Relaxed structures from a DFT study of N in place of O at the 180° domain wall on (010) in polar orthorhombic (Pca21) HfO2

They can include metastable forms and reference structures, such as a clean host or a free molecule. Learned potentials proposed many of the starting structures, and made any amorphous part.

The defect with the wall at one place (Hf72NO143, charge -1), relaxed in r2SCAN+rVV10:
216
Lattice="5.0433 5.2312 0 -5.0433 5.2312 0 -0.0006 0.0002 45.3435" pbc="T T T"
O -1.286 1.552 -0.002
O 1.263 3.76 0.007
O -1.258 4.086 0.009
O 3.785 4.086 0.01
O -3.808 6.294 -0.001
O 1.236 6.294 -0.001
O -1.286 6.784 -0.002
O 1.263 8.992 0.007
Hf 0.06 2.526 1.205
Hf -2.461 5.321 1.205
Hf 2.582 5.322 1.206
Hf 0.06 7.757 1.205
O 1.784 1.89 2.234
O -0.737 5.959 2.235
O 4.306 5.959 2.235
O 1.784 7.122 2.234
O -0.802 3.373 2.826
O -3.324 4.476 2.826
O 1.72 4.476 2.827
O -0.802 8.604 2.826
Hf -2.535 2.767 3.876
Hf 2.508 2.767 3.876
Hf -0.013 5.082 3.876
Hf -0.013 10.314 3.876
O -1.259 1.419 4.868
O -3.781 6.43 4.868
O 1.263 6.43 4.868
O -1.259 6.65 4.868
O 1.262 3.822 5.237
O -1.259 4.027 5.237
O 3.784 4.027 5.237
O 1.262 9.053 5.237
Hf -0.001 2.456 6.228
Hf -2.522 5.394 6.228
Hf 2.521 5.394 6.228
Hf 0 7.687 6.228
O 1.813 1.919 7.216
O -0.709 5.931 7.216
O 4.335 5.931 7.216
O 1.813 7.151 7.216
O -0.712 3.317 7.913
O -3.234 4.534 7.912
O 1.81 4.534 7.913
O -0.712 8.548 7.912
Hf -2.525 2.779 8.91
Hf 2.518 2.779 8.91
Hf -0.004 5.072 8.91
Hf -0.004 10.303 8.91
O -1.26 1.412 9.891
O -3.781 6.438 9.891
O 1.262 6.438 9.891
O -1.26 6.644 9.891
O 1.255 3.816 10.261
O -1.267 4.035 10.261
O 3.776 4.034 10.261
O 1.255 9.048 10.261
Hf -0.018 2.468 11.262
Hf -2.54 5.383 11.261
Hf 2.504 5.383 11.261
Hf -0.018 7.699 11.262
O 1.72 1.866 12.299
O -0.802 5.986 12.299
O 4.242 5.986 12.299
O 1.72 7.097 12.299
O -0.749 3.344 12.896
O -3.271 4.507 12.896
O 1.772 4.507 12.896
O -0.749 8.575 12.896
Hf -2.475 2.709 13.934
Hf 2.568 2.709 13.934
Hf 0.047 5.144 13.933
Hf 0.048 10.375 13.933
O -1.257 1.477 15.116
O 1.216 3.681 15.134
O -1.307 4.174 15.133
O 3.737 4.174 15.133
O -3.778 6.378 15.113
O 1.265 6.378 15.113
O -1.257 6.708 15.115
O 1.215 8.912 15.134
Hf -0.11 2.71 16.372
Hf -2.631 5.147 16.372
Hf 2.413 5.147 16.371
Hf -0.11 7.941 16.372
O -1.823 3.356 17.373
O 3.22 3.356 17.373
O 0.698 4.503 17.372
O 0.698 9.735 17.372
O 0.807 1.844 17.939
O -1.714 6.016 17.938
O 3.329 6.015 17.939
O 0.808 7.074 17.939
Hf -0.009 0.154 19.038
Hf -0.009 5.388 19.035
Hf -2.531 7.704 19.037
Hf 2.512 7.702 19.037
O 1.222 3.815 19.997
O -1.3 4.046 19.995
O 3.743 4.046 19.998
O 1.221 9.042 19.997
O -1.273 1.415 20.366
O -3.794 6.443 20.363
O 1.249 6.443 20.365
O -1.272 6.648 20.362
Hf -0.026 2.788 21.387
Hf -2.545 5.073 21.389
Hf 2.496 5.073 21.391
Hf -0.023 8.013 21.393
O -1.848 3.309 22.339
O -4.366 4.549 22.337
O 0.676 4.549 22.343
O -1.845 8.543 22.34
O 0.702 1.921 23.04
O -1.808 5.945 23.038
O 3.225 5.939 23.051
O 0.709 7.152 23.052
Hf -0.001 0.168 24.066
Hf 0.002 5.399 24.08
Hf -2.522 7.683 24.07
Hf 2.532 7.689 24.08
O 1.261 3.845 25.007
O -1.291 4.033 24.991
O 3.779 4.004 24.999
O 1.246 9.067 25
O -1.251 1.382 25.42
O -3.768 6.444 25.372
O 1.274 6.465 25.413
O -1.253 6.628 25.411
Hf 0.014 2.772 26.447
Hf -2.532 5.073 26.404
Hf 2.528 5.056 26.396
Hf 0.013 8.015 26.406
O -1.861 3.295 27.337
O -4.35 4.521 27.349
O 0.689 4.586 27.341
O -1.807 8.539 27.355
N 0.704 1.923 28.11
O -1.765 5.901 28.087
O 3.176 5.889 28.121
O 0.715 7.171 28.107
Hf -2.543 7.646 29.033
Hf 0.036 0.217 29.053
Hf 0.047 5.41 29.078
Hf 2.569 7.675 29.071
O -1.216 3.987 30.033
O 1.311 9.088 30.034
O 1.303 3.872 30.052
O 3.817 3.994 30.064
O -1.24 1.378 30.473
O -3.75 6.463 30.524
O 1.295 6.478 30.459
O -1.231 6.589 30.458
Hf 0.041 2.783 31.385
Hf -2.483 5.052 31.39
Hf 2.561 5.053 31.383
Hf 0.019 8.025 31.368
O -1.798 3.299 32.397
O -4.322 4.529 32.405
O 0.715 4.537 32.398
O -1.806 8.533 32.408
O 0.685 1.938 33.141
O -1.833 5.907 33.134
O 3.215 5.905 33.132
O 0.69 7.162 33.12
Hf 0.009 0.167 34.071
Hf 0.009 5.403 34.069
Hf -2.515 7.673 34.077
Hf 2.527 7.671 34.067
O 1.279 3.839 35.072
O -1.243 4.004 35.069
O 3.8 4.005 35.074
O 1.279 9.067 35.072
O -1.267 1.394 35.475
O -3.787 6.447 35.478
O 1.256 6.449 35.472
O -1.264 6.625 35.476
Hf 0.008 2.78 36.407
Hf -2.511 5.06 36.408
Hf 2.53 5.063 36.409
Hf 0.009 8.012 36.409
O -1.812 3.313 37.427
O -4.333 4.529 37.428
O 0.709 4.53 37.427
O -1.812 8.545 37.428
O 0.683 1.925 38.135
O -1.838 5.918 38.135
O 3.205 5.918 38.136
O 0.685 7.155 38.134
Hf -0.015 0.162 39.093
Hf -0.015 5.393 39.093
Hf -2.538 7.681 39.093
Hf 2.506 7.681 39.094
O 1.254 3.821 40.108
O -1.268 4.022 40.108
O 3.776 4.022 40.108
O 1.254 9.052 40.108
O -1.287 1.419 40.478
O -3.809 6.424 40.477
O 1.234 6.424 40.477
O -1.287 6.651 40.477
Hf -0.001 2.764 41.444
Hf -2.523 5.079 41.445
Hf 2.521 5.079 41.445
Hf -0.001 7.995 41.444
O -1.717 3.384 42.528
O -4.238 4.459 42.528
O 0.805 4.459 42.528
O -1.717 8.615 42.528
O 0.709 1.884 43.104
O -1.813 5.96 43.105
O 3.23 5.96 43.105
O 0.709 7.115 43.104
Hf 2.426 2.525 44.112
Hf -0.094 5.32 44.112
Hf 4.949 5.32 44.112
Hf 2.426 7.756 44.111

The defect with the wall at one place (Hf72NO143, charge -1), relaxed in r2SCAN+rVV10:
216
Lattice="5.0433 5.2312 0 -5.0433 5.2312 0 -0.0006 0.0002 45.3435" pbc="T T T"
O -1.268 1.552 -0.001
O -3.789 6.289 -0.003
O 1.255 6.29 -0.003
O -1.268 6.784 -0.002
Hf 0.055 2.522 1.242
Hf -2.468 5.316 1.24
Hf 2.575 5.316 1.241
Hf 0.054 7.754 1.241
O 1.768 1.876 2.238
O -0.754 5.961 2.236
O 4.289 5.961 2.237
O 1.765 7.106 2.239
O -0.873 3.392 2.8
O -3.395 4.444 2.8
O 1.65 4.446 2.801
O -0.873 8.622 2.801
Hf -2.575 2.762 3.904
Hf 2.469 2.761 3.906
Hf -0.053 5.077 3.904
Hf -0.055 10.305 3.905
O -1.285 1.418 4.858
O -3.806 6.417 4.856
O 1.237 6.419 4.863
O -1.283 6.649 4.859
O 1.207 3.819 5.229
O -1.314 4.019 5.227
O 3.729 4.018 5.231
O 1.207 9.047 5.228
Hf -0.038 2.444 6.251
Hf -2.562 5.39 6.257
Hf 2.481 5.394 6.259
Hf -0.036 7.674 6.261
O 1.793 1.93 7.189
O -0.738 5.908 7.197
O 4.311 5.909 7.196
O 1.787 7.154 7.21
O -0.77 3.306 7.907
O -3.298 4.518 7.91
O 1.752 4.527 7.917
O -0.778 8.534 7.918
Hf 2.436 2.778 8.94
Hf -0.084 5.052 8.942
Hf -0.083 10.281 8.935
Hf -2.585 2.789 8.958
O -3.856 6.456 9.801
O 1.185 6.472 9.867
O -1.324 6.609 9.852
O 3.71 6.589 9.868
O 1.174 3.867 10.27
O -1.34 3.993 10.258
O 3.693 3.986 10.289
O 1.167 9.083 10.289
Hf 2.43 5.406 11.249
Hf -0.022 2.412 11.294
Hf -2.601 5.445 11.273
Hf -0.092 7.672 11.256
N 1.776 1.923 12.212
O -0.699 5.885 12.203
O 4.242 5.897 12.238
O 1.761 7.169 12.217
O -0.762 3.305 12.97
O -3.265 4.518 12.976
O 1.785 4.585 12.985
O -0.708 8.523 12.988
Hf -2.583 2.782 13.921
Hf 2.459 2.769 13.88
Hf -0.055 5.053 13.931
Hf -0.04 10.3 13.924
O -1.318 1.391 14.911
O -3.846 6.443 14.95
O 1.198 6.464 14.911
O -1.32 6.609 14.902
O 1.21 3.844 15.319
O -1.308 3.999 15.326
O 3.761 4.027 15.335
O 1.225 9.066 15.327
Hf 2.47 5.397 16.246
Hf -0.06 7.685 16.246
Hf -0.05 2.448 16.256
Hf -2.571 5.398 16.259
O 1.781 1.927 17.274
O -0.743 5.929 17.265
O 4.291 5.935 17.277
O 1.775 7.157 17.264
O -0.726 3.304 17.99
O -3.249 4.552 17.993
O 1.796 4.551 17.987
O -0.723 8.532 17.992
Hf -2.561 2.786 18.936
Hf 2.485 2.791 18.942
Hf -0.037 5.065 18.938
Hf -0.04 10.296 18.941
O -1.309 1.397 19.939
O -3.83 6.458 19.938
O 1.214 6.458 19.936
O -1.307 6.627 19.936
O 1.233 3.84 20.338
O -1.288 4.016 20.337
O 3.755 4.017 20.34
O 1.234 9.068 20.338
Hf -0.041 2.453 21.277
Hf -2.562 5.4 21.276
Hf 2.481 5.402 21.278
Hf -0.04 7.683 21.277
O 1.78 1.92 22.291
O -0.742 5.933 22.292
O 4.301 5.934 22.293
O 1.779 7.151 22.293
O -0.721 3.308 22.999
O -3.242 4.546 22.999
O 1.801 4.545 23
O -0.721 8.539 22.999
Hf -2.544 2.783 23.962
Hf 2.5 2.783 23.962
Hf -0.022 5.071 23.962
Hf -0.022 10.302 23.962
O -1.291 1.412 24.972
O -3.813 6.442 24.972
O 1.231 6.442 24.972
O -1.291 6.643 24.972
O 1.246 3.814 25.342
O -1.275 4.039 25.342
O 3.768 4.039 25.342
O 1.246 9.045 25.342
Hf -0.038 2.469 26.313
Hf -2.56 5.384 26.313
Hf 2.483 5.384 26.313
Hf -0.038 7.7 26.313
O 1.68 1.851 27.39
O -0.841 6.002 27.39
O 4.202 6.002 27.39
O 1.68 7.082 27.39
O -0.752 3.347 27.97
O -3.273 4.506 27.971
O 1.77 4.506 27.971
O -0.752 8.578 27.97
Hf -2.473 2.708 28.981
Hf 2.57 2.708 28.981
Hf 0.048 5.143 28.981
Hf 0.048 10.375 28.982
O -1.303 1.472 30.213
O 1.236 3.68 30.207
O -1.285 4.17 30.207
O 3.758 4.17 30.207
O -3.825 6.379 30.214
O 1.218 6.379 30.214
O -1.304 6.703 30.214
O 1.236 8.912 30.207
Hf -0.108 2.708 31.417
Hf -2.63 5.143 31.417
Hf 2.413 5.143 31.417
Hf -0.108 7.939 31.417
O -1.832 3.343 32.443
O 3.211 3.343 32.443
O 0.689 4.506 32.443
O 0.689 9.737 32.443
O 0.757 1.859 33.033
O -1.765 5.991 33.034
O 3.279 5.991 33.033
O 0.757 7.09 33.033
Hf -0.035 0.151 34.088
Hf -0.035 5.382 34.088
Hf -2.556 7.698 34.088
Hf 2.487 7.698 34.087
O 1.208 3.813 35.076
O -1.313 4.035 35.076
O 3.73 4.035 35.076
O 1.208 9.045 35.076
O -1.31 1.411 35.445
O -3.832 6.438 35.445
O 1.212 6.438 35.445
O -1.31 6.642 35.445
Hf -0.05 2.778 36.439
Hf -2.572 5.07 36.44
Hf 2.472 5.07 36.439
Hf -0.05 8.009 36.439
O -1.864 3.313 37.423
O 3.179 3.313 37.424
O 0.657 4.535 37.424
O 0.657 9.766 37.424
O 0.662 1.916 38.12
O -1.86 5.932 38.12
O 3.184 5.932 38.12
O 0.662 7.147 38.12
Hf -0.048 0.161 39.121
Hf -0.048 5.392 39.121
Hf -2.569 7.686 39.121
Hf 2.474 7.686 39.121
O 1.206 3.821 40.099
O -1.316 4.026 40.098
O 3.727 4.026 40.099
O 1.206 9.052 40.099
O -1.306 1.416 40.468
O -3.828 6.431 40.469
O 1.216 6.431 40.469
O -1.306 6.647 40.468
Hf -0.036 2.765 41.473
Hf -2.557 5.081 41.473
Hf 2.486 5.081 41.473
Hf -0.036 7.996 41.473
O -1.777 3.365 42.505
O -4.298 4.481 42.506
O 0.745 4.481 42.506
O -1.777 8.597 42.506
O 0.695 1.889 43.104
O -1.826 5.957 43.103
O 3.218 5.957 43.104
O 0.696 7.12 43.104
Hf 2.421 2.524 44.145
Hf -0.102 5.32 44.145
Hf 4.942 5.32 44.145
Hf 2.421 7.756 44.145
O 1.196 3.755 45.321
O -1.326 4.088 45.317
O 3.717 4.087 45.318
O 1.196 8.986 45.321

The defect with the wall at one place (Hf72NO143, charge -1), relaxed in r2SCAN+rVV10:
216
Lattice="5.0433 5.2312 0 -5.0433 5.2312 0 -0.0006 0.0002 45.3435" pbc="T T T"
O 1.256 6.294 -0.004
Hf 0.072 2.526 1.214
Hf -2.449 5.322 1.214
Hf 2.594 5.322 1.214
Hf 0.072 7.758 1.214
O 1.794 1.889 2.231
O -0.728 5.961 2.232
O 4.315 5.961 2.232
O 1.794 7.12 2.231
O -0.808 3.381 2.816
O -3.329 4.469 2.816
O 1.714 4.469 2.816
O -0.808 8.612 2.816
Hf -2.531 2.767 3.883
Hf 2.512 2.767 3.883
Hf -0.009 5.083 3.883
Hf -0.009 10.314 3.883
O -1.249 1.422 4.863
O -3.771 6.428 4.863
O 1.273 6.428 4.863
O -1.249 6.653 4.863
O 1.262 3.823 5.23
O -1.26 4.028 5.231
O 3.784 4.028 5.23
O 1.262 9.054 5.23
Hf 0.005 2.456 6.235
Hf -2.517 5.395 6.235
Hf 2.527 5.395 6.235
Hf 0.005 7.687 6.235
O 1.819 1.921 7.211
O -0.702 5.929 7.211
O 4.341 5.93 7.211
O 1.819 7.153 7.211
O -0.714 3.32 7.907
O -3.235 4.531 7.906
O 1.808 4.531 7.906
O -0.714 8.551 7.906
Hf -2.524 2.778 8.917
Hf 2.519 2.778 8.917
Hf -0.003 5.073 8.918
Hf -0.002 10.305 8.917
O -1.253 1.414 9.886
O -3.775 6.438 9.885
O 1.269 6.437 9.886
O -1.253 6.646 9.885
O 1.252 3.818 10.255
O -1.27 4.034 10.255
O 3.773 4.034 10.255
O 1.252 9.049 10.255
Hf -0.015 2.469 11.27
Hf -2.537 5.384 11.269
Hf 2.506 5.383 11.27
Hf -0.016 7.7 11.269
O 1.73 1.872 12.29
O -0.793 5.981 12.291
O 4.25 5.982 12.292
O 1.727 7.101 12.293
O -0.754 3.346 12.893
O -3.277 4.505 12.89
O 1.767 4.507 12.892
O -0.756 8.577 12.891
Hf -2.48 2.709 13.942
Hf 2.563 2.71 13.943
Hf 0.042 5.146 13.941
Hf 0.042 10.374 13.942
O -1.24 1.481 15.103
O 1.202 3.68 15.133
O -1.32 4.178 15.13
O 3.723 4.176 15.131
O -3.759 6.373 15.094
O 1.282 6.373 15.104
O -1.238 6.714 15.098
O 1.202 8.907 15.13
Hf -0.119 2.713 16.381
Hf -2.637 5.149 16.382
Hf 2.406 5.146 16.385
Hf -0.114 7.936 16.387
O -1.827 3.358 17.372
O 3.22 3.362 17.372
O 0.697 4.499 17.377
O 0.697 9.729 17.367
O 0.826 1.831 17.916
O -1.687 6.03 17.919
O 3.343 6.024 17.934
O 0.827 7.068 17.937
Hf -0.006 0.149 19.035
Hf -2.527 7.698 19.04
Hf -0.004 5.383 19.051
Hf 2.527 7.704 19.052
O 1.24 3.817 20
O 3.757 4.031 19.992
O -1.315 4.062 19.983
O 1.223 9.037 19.991
O -3.782 6.426 20.325
O -1.265 1.398 20.379
O 1.259 6.447 20.373
O -1.268 6.646 20.368
Hf -0.004 2.768 21.43
Hf -2.553 5.081 21.391
Hf 2.511 5.061 21.381
Hf -0.005 8.008 21.39
O -1.866 3.301 22.325
O 0.685 4.579 22.329
O -1.812 8.544 22.343
O 0.687 9.745 22.336
N 0.712 1.91 23.077
O -1.757 5.908 23.058
O 3.18 5.895 23.096
O 0.719 7.164 23.082
Hf 0.031 0.215 24.035
Hf -2.547 7.646 24.013
Hf 0.043 5.407 24.061
Hf 2.563 7.676 24.053
O 1.297 3.869 25.034
O -1.222 3.989 25.016
O 3.811 3.996 25.047
O 1.304 9.087 25.016
O 1.29 6.477 25.44
O -1.236 6.59 25.437
O -1.245 1.379 25.452
O -3.756 6.462 25.503
Hf 0.035 2.781 26.369
Hf -2.489 5.052 26.373
Hf 2.556 5.052 26.366
Hf 0.014 8.024 26.351
O -1.805 3.297 27.377
O -4.328 4.529 27.386
O 0.709 4.538 27.379
O -1.813 8.531 27.389
O 0.682 1.937 28.122
O -1.836 5.906 28.115
O 3.213 5.905 28.113
O 0.687 7.162 28.102
Hf 0.007 0.168 29.055
Hf 0.007 5.402 29.052
Hf -2.516 7.671 29.06
Hf 2.525 7.67 29.05
O -1.245 4.001 30.048
O 1.277 3.84 30.051
O 3.799 4.002 30.052
O 1.277 9.068 30.051
O -1.266 1.39 30.457
O -3.786 6.449 30.46
O 1.257 6.451 30.454
O -1.264 6.621 30.459
Hf 0.006 2.781 31.389
Hf -2.513 5.058 31.39
Hf 2.529 5.06 31.391
Hf 0.008 8.013 31.391
O -1.823 3.305 32.4
O -4.344 4.535 32.401
O 0.697 4.536 32.399
O -1.823 8.537 32.401
O 0.682 1.929 33.121
O -1.839 5.912 33.121
O 3.204 5.912 33.122
O 0.684 7.159 33.121
Hf -0.004 0.167 34.078
Hf -0.005 5.398 34.078
Hf -2.527 7.674 34.078
Hf 2.517 7.674 34.078
O 1.262 3.836 35.067
O -1.26 4.006 35.067
O 3.784 4.006 35.067
O 1.262 9.067 35.067
O -1.274 1.393 35.469
O -3.795 6.448 35.468
O 1.248 6.448 35.468
O -1.274 6.625 35.468
Hf -0.003 2.78 36.416
Hf -2.525 5.061 36.416
Hf 2.519 5.061 36.416
Hf -0.003 8.011 36.416
O -1.825 3.31 37.421
O -4.347 4.532 37.421
O 0.696 4.532 37.421
O -1.825 8.541 37.421
O 0.681 1.923 38.13
O -1.841 5.919 38.13
O 3.202 5.919 38.13
O 0.681 7.154 38.13
Hf -0.018 0.162 39.101
Hf -0.018 5.393 39.101
Hf -2.54 7.681 39.101
Hf 2.503 7.681 39.101
O 1.247 3.821 40.101
O -1.275 4.021 40.101
O 3.769 4.021 40.101
O 1.247 9.053 40.101
O -1.284 1.416 40.472
O -3.805 6.427 40.472
O 1.238 6.427 40.472
O -1.283 6.647 40.472
Hf -0.003 2.764 41.451
Hf -2.524 5.079 41.452
Hf 2.519 5.079 41.452
Hf -0.003 7.996 41.451
O -1.729 3.375 42.515
O -4.251 4.468 42.515
O 0.792 4.468 42.515
O -1.729 8.606 42.515
O 0.715 1.887 43.102
O -1.807 5.956 43.103
O 3.236 5.956 43.103
O 0.714 7.119 43.103
Hf -0.083 0.089 44.122
Hf -0.083 5.321 44.122
Hf -2.606 7.756 44.121
Hf 2.437 7.756 44.121
O -1.266 1.552 45.338
O 1.253 3.762 45.336
O -1.268 4.085 45.339
O 3.775 4.085 45.339
O -3.788 6.295 45.339
O -1.266 6.783 45.338
O 1.253 8.993 45.336

The defect with the wall at one place (Hf72NO143, charge -1), relaxed in r2SCAN+rVV10:
216
Lattice="5.0433 5.2312 0 -5.0433 5.2312 0 -0.0006 0.0002 45.3435" pbc="T T T"
O -1.266 4.088 -0.004
O 3.777 4.088 -0.004
O -3.779 6.298 -0.003
O 1.264 6.298 -0.004
Hf 0.078 2.533 1.216
Hf -2.439 5.33 1.218
Hf 2.604 5.329 1.218
Hf 0.078 7.764 1.216
O 1.804 1.901 2.229
O -0.719 5.97 2.231
O 4.324 5.97 2.231
O 1.804 7.132 2.229
O -0.802 3.392 2.814
O -3.325 4.479 2.815
O 1.718 4.479 2.815
O -0.802 8.623 2.815
Hf -2.526 2.778 3.885
Hf 2.517 2.778 3.885
Hf -0.004 5.093 3.887
Hf -0.004 10.325 3.887
O -1.242 1.433 4.86
O -3.764 6.441 4.86
O 1.279 6.441 4.86
O -1.242 6.665 4.86
O 1.266 3.837 5.231
O -1.256 4.038 5.231
O 3.787 4.038 5.231
O 1.266 9.068 5.231
Hf 0.012 2.467 6.238
Hf -2.509 5.41 6.237
Hf 2.534 5.41 6.237
Hf 0.012 7.698 6.238
O 1.835 1.942 7.203
O -0.687 5.937 7.203
O 4.356 5.938 7.204
O 1.835 7.173 7.203
O -0.705 3.331 7.91
O -3.228 4.55 7.91
O 1.815 4.55 7.91
O -0.705 8.563 7.91
Hf -2.526 2.8 8.921
Hf 2.517 2.8 8.921
Hf -0.004 5.083 8.922
Hf -0.004 10.314 8.922
O -1.252 1.418 9.866
O -3.775 6.468 9.866
O 1.269 6.468 9.866
O -1.252 6.649 9.865
O 1.251 3.856 10.264
O -1.271 4.03 10.264
O 3.772 4.03 10.263
O 1.251 9.086 10.264
Hf -0.002 2.468 11.262
Hf -2.524 5.42 11.262
Hf 2.519 5.419 11.26
Hf -0.004 7.699 11.261
O 1.825 1.949 12.218
O -0.697 5.94 12.218
O 4.343 5.943 12.22
O 1.821 7.178 12.221
O -0.711 3.337 12.929
O -3.232 4.555 12.927
O 1.809 4.555 12.928
O -0.713 8.567 12.925
Hf -2.529 2.798 13.945
Hf 2.513 2.802 13.947
Hf -0.007 5.093 13.947
Hf -0.011 10.323 13.947
O -1.253 1.436 14.9
O -3.779 6.462 14.891
O 1.271 6.458 14.905
O -1.252 6.662 14.891
O 1.239 3.844 15.273
O -1.281 4.049 15.277
O 3.759 4.054 15.269
O 1.24 9.071 15.268
Hf -0.024 2.494 16.297
Hf -2.545 5.407 16.29
Hf 2.498 5.406 16.309
Hf -0.014 7.712 16.297
O 1.738 1.904 17.275
O -0.788 5.988 17.292
O 4.253 6.006 17.303
O 1.732 7.132 17.325
O -0.755 3.362 17.935
O -3.289 4.515 17.898
O 1.749 4.536 17.92
O -0.778 8.611 17.884
Hf 2.541 2.737 18.948
Hf 0.029 10.369 18.946
Hf -2.473 2.748 18.996
Hf -0.007 5.168 18.992
O -3.734 6.364 20.027
O -1.209 6.767 20.025
O -1.243 1.49 20.143
O 1.19 3.697 20.16
O -1.38 4.239 20.179
O 3.72 4.179 20.153
O 1.272 6.371 20.164
O 1.173 8.918 20.167
Hf -0.077 2.691 21.429
Hf 2.426 5.146 21.399
Hf -0.108 7.861 21.402
Hf -2.767 5.2 21.481
O -1.746 8.614 22.412
O -1.75 3.388 22.452
O 0.8 4.407 22.46
O 0.747 9.527 22.483
N 0.996 1.617 22.797
O -1.494 6.053 22.842
O 0.93 6.979 22.933
O 3.377 6.002 22.971
Hf 0.033 0.166 24.012
Hf 0.045 5.361 24.039
Hf -2.537 7.639 23.957
Hf 2.545 7.685 24.033
O 1.286 3.78 25.041
O -1.238 4.025 25.049
O 3.807 4.023 25.066
O 1.287 9.022 25.059
O -1.269 1.402 25.406
O -3.8 6.423 25.442
O 1.253 6.42 25.416
O -1.278 6.606 25.373
Hf 0.012 2.76 26.378
Hf -2.52 5.048 26.378
Hf 2.536 5.039 26.365
Hf -0.018 7.994 26.358
O -1.807 3.297 27.392
O -4.333 4.507 27.398
O 0.713 4.513 27.387
O -1.817 8.521 27.396
O 0.696 1.908 28.106
O -1.822 5.906 28.094
O 3.223 5.903 28.091
O 0.693 7.138 28.092
Hf 2.516 7.659 29.049
Hf -0.001 0.15 29.056
Hf 0.001 5.383 29.051
Hf -2.523 7.66 29.063
O 1.267 3.821 30.052
O -1.255 3.993 30.05
O 3.788 3.992 30.053
O 1.267 9.05 30.054
O -1.276 1.38 30.451
O -3.795 6.432 30.456
O 1.247 6.432 30.45
O -1.273 6.609 30.453
Hf -0.003 2.767 31.392
Hf -2.521 5.045 31.394
Hf 2.52 5.048 31.395
Hf -0.001 7.998 31.394
O -1.829 3.293 32.401
O -4.351 4.522 32.401
O 0.691 4.523 32.4
O -1.829 8.524 32.4
O 0.679 1.916 33.119
O -1.842 5.902 33.119
O 3.202 5.902 33.119
O 0.682 7.146 33.118
Hf -0.008 0.156 34.08
Hf -0.008 5.387 34.081
Hf -2.531 7.663 34.081
Hf 2.513 7.663 34.082
O 1.257 3.825 35.066
O -1.265 3.996 35.066
O 3.779 3.996 35.066
O 1.258 9.056 35.067
O -1.276 1.384 35.468
O -3.798 6.438 35.467
O 1.246 6.438 35.467
O -1.276 6.615 35.467
Hf -0.006 2.772 36.419
Hf -2.527 5.053 36.419
Hf 2.516 5.053 36.419
Hf -0.006 8.003 36.418
O -1.827 3.302 37.421
O -4.35 4.524 37.42
O 0.694 4.524 37.42
O -1.827 8.533 37.421
O 0.682 1.916 38.129
O -1.841 5.913 38.129
O 3.202 5.913 38.129
O 0.682 7.147 38.128
Hf -0.017 0.155 39.103
Hf -0.017 5.387 39.103
Hf -2.539 7.675 39.104
Hf 2.504 7.675 39.104
O 1.247 3.816 40.099
O -1.275 4.017 40.1
O 3.768 4.017 40.1
O 1.247 9.047 40.099
O -1.281 1.411 40.471
O -3.803 6.422 40.471
O 1.241 6.422 40.471
O -1.281 6.642 40.471
Hf -0.001 2.761 41.453
Hf -2.522 5.076 41.455
Hf 2.521 5.076 41.455
Hf -0.001 7.992 41.453
O -1.728 3.371 42.513
O -4.251 4.467 42.513
O 0.792 4.467 42.513
O -1.728 8.602 42.513
O 0.721 1.885 43.101
O -1.802 5.952 43.103
O 3.241 5.953 43.103
O 0.721 7.116 43.101
Hf -0.075 0.09 44.125
Hf -0.075 5.321 44.125
Hf -2.601 7.756 44.124
Hf 2.442 7.756 44.124
O -1.256 1.556 45.335
O 1.254 3.765 45.329
O -1.256 6.787 45.335
O 1.254 8.997 45.329
